Relaxed structures: Fm-3m Fe3Si(110) on P21/m Bi2In4S9(001)

2 cells of Fe3Si(110) on 1 of Bi2In4S9(001), with [1-10] along [010]; the film is strained by −0.8% and −1.0% in the plane and +1.0% along its normal. The learned potential PET-MAD placed the film on the substrate, for up to three pairs of terminations. DFT then relaxed up to 6 Å on each side of the interface, with the rest of the substrate held and the rest of the film rigid, and the same atoms of each slab alone.

The interface (8 Bi, 36 Fe, 16 In, 36 S and 12 Si atoms), relaxed in r2SCAN+rVV10:
108
Lattice="3.9248 0 0 0 11.127 0 0 0 57.6" pbc="T T F"
S 2.934 2.212 7.084
S 0.987 8.761 7.599
In 0.974 3.622 7.966
S 2.939 5.414 8.382
Bi 0.988 0.069 8.499
In 2.947 7.975 9.2
S 2.95 10.498 10.158
S 0.979 2.996 10.442
S 0.984 7.207 10.748
In 2.941 4.548 10.827
Bi 0.981 10.96 12.873
S 2.944 1.674 13.218
S 2.944 5.205 13.204
In 0.981 6.854 13.246
S 2.944 8.853 13.596
S 0.981 10.969 15.461
In 2.944 1.841 15.811
S 0.981 7.021 15.839
S 0.981 3.49 15.853
Bi 2.944 8.863 16.184
In 0.981 4.766 17.938
S 2.944 0.719 18.057
S 2.944 6.057 18.727
S 0.981 9.226 19.58
In 0.981 0.733 19.664
S 0.981 3.285 20.052
In 2.944 4.758 21.076
Bi 2.944 8.914 21.381
S 2.944 0.433 21.556
S 0.981 6.323 21.898
S 2.944 3.588 23.357
S 0.981 9.478 23.699
Bi 0.981 0.997 23.874
In 0.981 5.153 24.18
S 2.944 6.626 25.204
In 2.944 9.178 25.592
S 2.944 0.685 25.675
S 0.981 3.854 26.528
S 0.981 9.192 27.198
In 2.944 5.145 27.317
Bi 0.981 1.049 29.071
S 2.944 2.89 29.417
S 2.944 6.421 29.402
In 0.981 8.07 29.444
S 2.944 10.069 29.794
S 0.981 1.058 31.66
In 2.944 3.057 32.01
S 0.981 8.237 32.037
S 0.981 4.706 32.052
Bi 2.944 10.078 32.382
In 0.996 6.229 33.971
S 2.982 1.858 34.239
S 2.96 7.216 34.965
S 1.02 10.356 35.646
In 1.032 1.709 35.796
S 0.95 4.252 36.173
Bi 2.961 9.571 37.408
In 2.929 4.389 37.717
S 2.656 1.501 38.147
S 2.441 6.929 38.39
Fe 2.69 11.062 39.803
Fe 0.728 1.424 39.923
Fe 2.686 2.907 39.936
Fe 0.682 6.929 40.043
Fe 2.669 5.461 40.081
Fe 2.672 8.376 40.067
Si 0.723 9.738 40.163
Si 0.723 4.181 40.272
Fe 0.716 0.06 41.99
Si 2.678 1.381 41.962
Fe 0.716 2.714 42.037
Si 2.675 6.966 42.037
Fe 2.677 9.781 42.005
Fe 2.679 4.149 42.1
Fe 0.713 5.605 42.093
Fe 0.714 8.331 42.054
Fe 0.718 1.38 44.037
Fe 2.68 2.765 44.042
Si 0.719 4.156 44.019
Fe 2.68 5.562 44.043
Fe 2.68 8.386 44.014
Si 0.717 9.764 43.994
Fe 2.68 11.126 44.021
Fe 0.717 6.975 44.058
Fe 0.721 0.005 46.028
Si 2.683 1.395 46.028
Fe 0.721 2.786 46.028
Fe 2.683 4.177 46.028
Fe 0.721 5.568 46.028
Si 2.683 6.959 46.028
Fe 0.721 8.35 46.028
Fe 2.683 9.741 46.028
Fe 2.683 0.005 48.031
Fe 0.721 1.395 48.031
Fe 2.683 2.786 48.031
Si 0.721 4.177 48.031
Fe 2.683 5.568 48.031
Fe 0.721 6.959 48.031
Fe 2.683 8.35 48.031
Si 0.721 9.741 48.031
Fe 0.721 0.005 50.034
Si 2.683 1.395 50.034
Fe 0.721 2.786 50.034
Fe 2.683 4.177 50.034
Fe 0.721 5.568 50.034
Si 2.683 6.959 50.034
Fe 0.721 8.35 50.034
Fe 2.683 9.741 50.034

The strained slab of Fm-3m Fe3Si(110) alone (36 Fe and 12 Si atoms), relaxed in r2SCAN+rVV10:
48
Lattice="3.9248 0 0 0 11.127 0 0 0 23.04" pbc="T T F"
Fe 2.802 2.587 6.435
Fe 2.802 5.322 6.436
Fe 2.802 8.15 6.435
Fe 2.802 10.885 6.436
Si 0.84 3.954 6.527
Si 0.84 9.518 6.527
Fe 0.84 1.173 6.58
Fe 0.84 6.736 6.58
Si 2.802 1.173 8.517
Fe 0.84 2.555 8.511
Fe 2.802 3.954 8.518
Fe 0.84 5.353 8.511
Si 2.802 6.736 8.517
Fe 0.84 8.119 8.511
Fe 2.802 9.518 8.518
Fe 0.84 10.917 8.511
Fe 0.84 1.173 10.521
Fe 2.802 2.568 10.515
Si 0.84 3.954 10.498
Fe 2.802 5.341 10.515
Fe 0.84 6.736 10.521
Fe 2.802 8.131 10.515
Si 0.84 9.518 10.498
Fe 2.802 10.904 10.515
Si 2.802 1.173 12.521
Fe 0.84 2.563 12.521
Fe 2.802 3.954 12.521
Fe 0.84 5.345 12.521
Si 2.802 6.736 12.521
Fe 0.84 8.127 12.521
Fe 2.802 9.518 12.521
Fe 0.84 10.909 12.521
Fe 0.84 1.173 14.524
Fe 2.802 2.563 14.524
Si 0.84 3.954 14.524
Fe 2.802 5.345 14.524
Fe 0.84 6.736 14.524
Fe 2.802 8.127 14.524
Si 0.84 9.518 14.524
Fe 2.802 10.909 14.524
Si 2.802 1.173 16.527
Fe 0.84 2.563 16.527
Fe 2.802 3.954 16.527
Fe 0.84 5.345 16.527
Si 2.802 6.736 16.527
Fe 0.84 8.127 16.527
Fe 2.802 9.518 16.527
Fe 0.84 10.909 16.527

The interface (8 Bi, 36 Fe, 16 In, 36 S and 12 Si atoms), relaxed in r2SCAN+rVV10:
108
Lattice="3.9248 0 0 0 11.127 0 0 0 57.6" pbc="T T F"
S 2.253 0.038 7.218
S 3.44 3.932 7.64
In 1.527 2.415 7.664
In 0.333 10.594 8.867
S 0.827 8.088 8.976
S 0.979 1.736 10.009
In 3.086 3.481 10.485
Bi 2.799 7.756 10.819
S 2.897 10.298 11.052
S 1.104 5.033 11.176
S 2.944 2.372 12.793
S 0.981 8.262 13.135
Bi 0.981 10.908 13.31
In 0.981 3.938 13.616
S 2.944 5.41 14.64
In 2.944 7.962 15.027
S 2.944 10.596 15.111
S 0.981 2.639 15.964
S 0.981 7.976 16.634
In 2.944 3.929 16.753
Bi 0.981 10.96 18.507
S 2.944 5.205 18.838
S 2.944 1.674 18.853
In 0.981 6.854 18.88
S 2.944 8.853 19.23
S 0.981 10.969 21.096
In 2.944 1.841 21.445
S 0.981 3.49 21.488
S 0.981 7.021 21.473
Bi 2.944 8.863 21.818
In 0.981 4.766 23.572
S 2.944 0.719 23.691
S 2.944 6.057 24.361
S 0.981 9.226 25.214
In 0.981 0.733 25.298
S 0.981 3.285 25.686
In 2.944 4.758 26.71
Bi 2.944 8.914 27.015
S 2.944 0.433 27.19
S 0.981 6.323 27.532
S 2.944 3.588 28.991
S 0.981 9.478 29.333
Bi 0.981 0.997 29.508
In 0.981 5.153 29.814
S 2.944 6.626 30.838
In 2.944 9.178 31.226
S 2.944 0.685 31.309
S 0.981 3.854 32.163
S 0.981 9.192 32.833
In 2.944 5.145 32.952
Bi 0.885 0.98 33.958
S 2.841 2.751 34.812
S 3.046 6.432 34.991
In 1.135 8.132 35.241
S 2.826 10.627 35.443
In 2.76 1.478 37.051
Bi 3.554 8.206 37.999
S 0.788 2.639 38.134
S 0.584 5.583 38.633
S 0.641 10.796 38.635
Fe 0.535 1.366 40.166
Fe 0.527 3.945 40.187
Fe 2.479 5.425 40.299
Fe 2.487 10.996 40.331
Fe 0.506 6.921 40.363
Fe 0.507 9.509 40.392
Si 2.499 2.654 40.621
Si 2.447 8.203 40.662
Si 0.497 5.422 42.345
Fe 2.46 1.203 42.377
Fe 0.506 2.65 42.352
Fe 2.46 4.102 42.381
Fe 2.456 6.758 42.427
Fe 0.489 8.207 42.448
Fe 2.457 9.659 42.428
Si 0.498 11.015 42.351
Fe 0.479 1.276 44.373
Si 2.44 2.648 44.35
Fe 0.48 4.023 44.372
Fe 2.443 5.418 44.41
Fe 0.48 6.814 44.395
Si 2.442 8.209 44.376
Fe 0.48 9.607 44.392
Fe 2.442 11.005 44.407
Fe 2.442 1.257 46.38
Fe 0.479 2.648 46.38
Fe 2.442 4.039 46.38
Si 0.479 5.43 46.38
Fe 2.442 6.821 46.38
Fe 0.479 8.212 46.38
Fe 2.442 9.603 46.38
Si 0.479 10.994 46.38
Fe 0.479 1.257 48.383
Si 2.442 2.648 48.383
Fe 0.479 4.039 48.383
Fe 2.442 5.43 48.383
Fe 0.479 6.821 48.383
Si 2.442 8.212 48.383
Fe 0.479 9.603 48.383
Fe 2.442 10.994 48.383
Fe 2.442 1.257 50.386
Fe 0.479 2.648 50.386
Fe 2.442 4.039 50.386
Si 0.479 5.43 50.386
Fe 2.442 6.821 50.386
Fe 0.479 8.212 50.386
Fe 2.442 9.603 50.386
Si 0.479 10.994 50.386

The interface (8 Bi, 36 Fe, 16 In, 36 S and 12 Si atoms), relaxed in r2SCAN+rVV10:
108
Lattice="3.9248 0 0 0 11.127 0 0 0 60.48" pbc="T T F"
Bi 0.971 10.991 6.688
S 2.934 1.51 7.05
S 0.973 10.216 9.053
In 2.935 0.742 9.954
S 0.974 2.454 9.976
In 0.979 3.542 12.146
S 2.941 10.638 12.113
S 2.941 4.879 12.811
S 0.98 8.017 13.727
In 0.979 10.613 13.74
S 0.981 2.07 14.174
In 2.944 3.542 15.198
Bi 2.944 7.698 15.504
S 2.944 10.344 15.679
S 0.981 5.108 16.021
S 2.944 2.372 17.479
S 0.981 8.262 17.822
Bi 0.981 10.908 17.997
In 0.981 3.938 18.302
S 2.944 5.41 19.326
In 2.944 7.962 19.714
S 2.944 10.596 19.798
S 0.981 2.639 20.651
S 0.981 7.976 21.321
In 2.944 3.929 21.44
Bi 0.981 10.96 23.194
S 2.944 1.674 23.539
S 2.944 5.205 23.524
In 0.981 6.854 23.567
S 2.944 8.853 23.916
S 0.981 10.969 25.782
In 2.944 1.841 26.132
S 0.981 3.49 26.174
S 0.981 7.021 26.159
Bi 2.944 8.863 26.505
In 0.981 4.766 28.259
S 2.944 0.719 28.378
S 2.944 6.057 29.048
S 0.981 9.226 29.901
In 0.981 0.733 29.985
S 0.981 3.285 30.372
In 2.944 4.758 31.397
Bi 2.944 8.914 31.702
S 2.944 0.433 31.877
S 0.981 6.323 32.219
S 2.944 3.588 33.678
S 0.981 9.478 34.02
Bi 0.981 0.997 34.195
In 0.981 5.153 34.501
S 2.945 6.705 35.466
S 2.943 0.708 35.981
In 2.944 9.262 35.996
S 1.002 3.785 36.818
In 2.966 5.143 37.418
S 0.976 9.309 37.696
S 2.958 6.176 39.595
In 0.943 7.777 39.624
Bi 1.256 0.302 41.551
S 1.992 8.487 41.799
S 1.232 5.312 42.164
Fe 1.367 7.041 43.555
Fe 1.348 9.668 43.632
Fe 3.288 5.473 43.73
Fe 3.307 0.025 43.778
Fe 1.344 1.455 43.837
Fe 1.34 3.941 43.823
Si 3.303 2.687 43.92
Si 3.342 8.348 44
Si 1.36 5.535 45.734
Fe 1.367 8.311 45.749
Si 1.359 11.07 45.734
Fe 3.32 4.154 45.809
Fe 3.324 6.867 45.76
Fe 3.325 9.753 45.805
Fe 3.32 1.314 45.851
Fe 1.355 2.737 45.875
Fe 1.363 1.341 47.8
Si 3.326 2.745 47.796
Fe 1.363 4.146 47.793
Fe 3.326 5.534 47.795
Fe 1.364 6.922 47.769
Si 3.328 8.299 47.757
Fe 1.364 9.678 47.768
Fe 3.326 11.075 47.819
Fe 3.328 1.35 49.786
Fe 1.366 2.741 49.786
Fe 3.328 4.132 49.786
Si 1.366 5.523 49.786
Fe 3.328 6.914 49.786
Fe 1.366 8.304 49.786
Fe 3.328 9.695 49.786
Si 1.366 11.086 49.786
Fe 1.366 1.35 51.789
Si 3.328 2.741 51.789
Fe 1.366 4.132 51.789
Fe 3.328 5.523 51.789
Fe 1.366 6.914 51.789
Si 3.328 8.304 51.789
Fe 1.366 9.695 51.789
Fe 3.328 11.086 51.789
Fe 3.328 1.35 53.792
Fe 1.366 2.741 53.792
Fe 3.328 4.132 53.792
Si 1.366 5.523 53.792
Fe 3.328 6.914 53.792
Fe 1.366 8.304 53.792
Fe 3.328 9.695 53.792
Si 1.366 11.086 53.792
